Relaxed crystal structures

VOF (Pmn21), relaxed in r2SCAN+U:
{"group": "Pmn2_1", "cell": {"a": 9.236, "b": 4.639, "c": 4.62}, "sites": [["V", "2a", 0, 0.2274, 0], ["V", "4b", 0.1673, 0.7199, 0.4295], ["O", "2a", 0, 0.926, 0.2683], ["O", "4b", 0.1674, 0.4322, 0.1459], ["F", "2a", 0, 0.5164, 0.6496], ["F", "4b", 0.166, 0.0423, 0.7502]]}

V3O4F2 (Pmn21), relaxed in r2SCAN+U:
{"group": "Pmn2_1", "cell": {"a": 3.017, "b": 4.606, "c": 13.656}, "sites": [["V", "2a", 0, 0.1911, 0], ["V", "2a", 0, 0.2548, 0.3271], ["V", "2a", 0, 0.3034, 0.6513], ["O", "2a", 0, 0.5235, 0.0913], ["O", "2a", 0, 0.5521, 0.7566], ["O", "2a", 0, 0.9292, 0.8926], ["O", "2a", 0, 0.9911, 0.5653], ["F", "2a", 0, 0.5828, 0.4273], ["F", "2a", 0, 0.9253, 0.2254]]}

VOF2 (Cc), relaxed in r2SCAN+U:
{"group": "Cc", "cell": {"a": 8.838, "b": 5.086, "c": 5.213, "beta": 123.13}, "sites": [["V", "4a", 0, 0.2312, 0], ["O", "4a", 0.0373, 0.0455, 0.7833], ["F", "4a", 0.2428, 0.3533, 0.2794], ["F", "4a", 0.4443, 0.0501, 0.766]]}

V4O5F7 (P1), relaxed in r2SCAN+U:
{"group": "P1", "cell": {"a": 5.134, "b": 5.245, "c": 8.846, "alpha": 74.25, "beta": 89.66, "gamma": 60.5}, "sites": [["V", "1a", 0, 0, 0], ["V", "1a", 0.2282, 0.5279, 0.7519], ["V", "1a", 0.4728, 0.9776, 0.4967], ["V", "1a", 0.7546, 0.4784, 0.2655], ["O", "1a", 0.114, 0.2544, 0.3448], ["O", "1a", 0.1276, 0.2231, 0.9213], ["O", "1a", 0.1779, 0.7164, 0.8826], ["O", "1a", 0.3084, 0.7283, 0.6], ["O", "1a", 0.6545, 0.7648, 0.382], ["F", "1a", 0.2604, 0.2341, 0.6365], ["F", "1a", 0.3022, 0.728, 0.1813], ["F", "1a", 0.6243, 0.2568, 0.4342], ["F", "1a", 0.634, 0.218, 0.8379], ["F", "1a", 0.7499, 0.2347, 0.1354], ["F", "1a", 0.7907, 0.7448, 0.0862], ["F", "1a", 0.8054, 0.7314, 0.6788]]}
